Relaxed surfaces of VSe2Gd2O2 (R-3m)

Miller indices refer to the conventional cell with roughly a = 3.9 Å, c = 29.6 Å. A slab's termination, or an adsorbate's site, needn't be the most stable one. Unless it was free, the lattice is the bulk crystal's, which may come from another functional.

A (01-12) slab (16 Gd, 16 O, 16 Se and 8 V atoms), relaxed in r2SCAN:
56
Lattice="7.7676 0 0 0 10.1024 0 0 0 28.4065" pbc="T T F"
Se 3.948 7.513 8.228
Se 7.704 7.513 8.228
V 1.942 8.827 8.216
O 1.942 3.358 8.779
O 5.826 3.405 8.754
Gd 1.942 5.515 9.251
Gd 5.826 5.542 9.258
Gd 3.908 2.58 9.559
Gd 7.743 2.58 9.559
Se 1.942 0.27 10.124
Se 5.826 0.283 10.065
O 3.89 4.765 10.184
O 7.762 4.765 10.184
V 3.902 8.653 10.762
V 7.749 8.653 10.762
Se 1.942 7.041 11.706
Se 5.826 7.052 11.715
O 0.017 2.561 11.855
O 3.867 2.561 11.855
Gd 0.005 4.816 12.438
Gd 3.878 4.816 12.438
Gd 5.826 1.706 12.728
Gd 1.942 1.749 12.8
O 5.826 3.978 13.32
O 1.942 3.992 13.353
Se 0.007 9.582 13.351
Se 3.877 9.582 13.351
V 1.942 7.93 14.201
V 5.826 7.948 14.205
O 1.942 1.799 15.086
O 5.826 1.785 15.054
Se 3.891 6.296 15.056
Se 7.76 6.296 15.056
Gd 5.826 4.028 15.606
Gd 1.942 4.071 15.678
Gd 3.889 0.961 15.969
Gd 7.762 0.961 15.969
O 3.901 3.216 16.551
O 7.75 3.216 16.551
Se 1.942 8.827 16.691
Se 5.826 8.837 16.7
V 0.019 7.226 17.644
V 3.865 7.226 17.644
O 0.006 1.011 18.222
O 3.878 1.011 18.222
Se 1.942 5.494 18.341
Se 5.826 5.507 18.282
Gd 0.025 3.196 18.848
Gd 3.859 3.196 18.848
Gd 1.942 0.234 19.148
Gd 5.826 0.262 19.156
O 5.826 2.418 19.628
O 1.942 2.372 19.653
V 5.826 7.052 20.19
Se 0.064 8.366 20.178
Se 3.82 8.366 20.178

A (01-12) slab (8 Gd, 8 O, 8 Se and 4 V atoms, net moment 1.7 μB), relaxed in r2SCAN with the first 11 atoms held:
28
Lattice="3.8838 0 0 0 10.1024 0 0 0 27.6521" pbc="T T F"
Se 1.942 6.997 11.701
O 0 2.531 11.852
Gd 0 4.782 12.348
Gd 1.942 1.716 12.802
O 1.942 3.967 13.298
Se 0 9.602 13.449
V 1.942 7.939 14.203
Se 0 6.276 14.958
O 1.942 1.81 15.108
Gd 1.942 4.061 15.604
Gd 0 0.995 16.059
V 1.942 9.047 8.116
Se 0 7.476 8.159
O 1.942 3.316 8.765
Gd 1.942 5.468 9.207
Gd 0 2.502 9.539
O 0 4.731 10.094
Se 1.942 0.228 10.222
V 0 8.617 10.845
O 0 3.242 16.548
Se 1.942 8.805 16.714
V 0 7.248 17.753
Se 1.942 5.563 18.236
O 0 1.047 18.256
Gd 0 3.248 18.868
Gd 1.942 0.245 19.218
O 1.942 2.433 19.649
Se 0 8.27 19.997

A (01-15) slab (16 Gd, 16 O, 16 Se and 8 V atoms), relaxed in r2SCAN:
56
Lattice="7.7192 0 0 -1.9238 11.3493 0 0 0 25.9559" pbc="T T F"
O 1.871 1.985 7.922
O 5.731 1.985 7.922
Se -0.037 9.897 8.255
Se 3.822 9.897 8.255
Gd -0.059 0.942 8.43
Gd 3.801 0.942 8.43
Se -0.04 6.192 8.66
Se 3.819 6.192 8.66
V 1.91 8.1 8.667
V 5.77 8.1 8.667
Gd 1.871 3.906 9.008
Gd 5.731 3.906 9.008
O -0.057 2.89 9.67
O 3.802 2.89 9.67
O 3.788 0.262 10.62
O 7.647 0.262 10.62
Se 1.849 8.184 11.22
Se 5.708 8.184 11.22
Gd -0.067 10.533 11.243
Gd 3.793 10.533 11.243
V -0.078 6.361 11.412
V 3.781 6.361 11.412
Gd -0.073 2.228 11.832
Gd 3.787 2.228 11.832
Se 1.858 4.563 11.847
Se 5.718 4.563 11.847
O 1.858 1.165 12.475
O 5.717 1.165 12.475
O -0.086 9.911 13.481
O 3.774 9.911 13.481
Se -0.087 6.513 14.109
Se 3.773 6.513 14.109
Gd 1.845 8.849 14.124
Gd 5.704 8.849 14.124
V 1.85 4.715 14.544
V 5.71 4.715 14.544
Gd 1.839 0.544 14.713
Gd 5.698 0.544 14.713
Se -0.077 2.893 14.736
Se 3.783 2.893 14.736
O 1.844 10.815 15.336
O 5.703 10.815 15.336
O 1.829 8.186 16.286
O 5.689 8.186 16.286
Gd -0.099 7.171 16.948
Gd 3.76 7.171 16.948
V -0.139 2.977 17.289
V 3.721 2.977 17.289
Se 1.812 4.884 17.296
Se 5.671 4.884 17.296
Gd 1.831 10.135 17.526
Gd 5.69 10.135 17.526
Se 1.809 1.18 17.701
Se 5.668 1.18 17.701
O -0.1 9.092 18.034
O 3.76 9.092 18.034
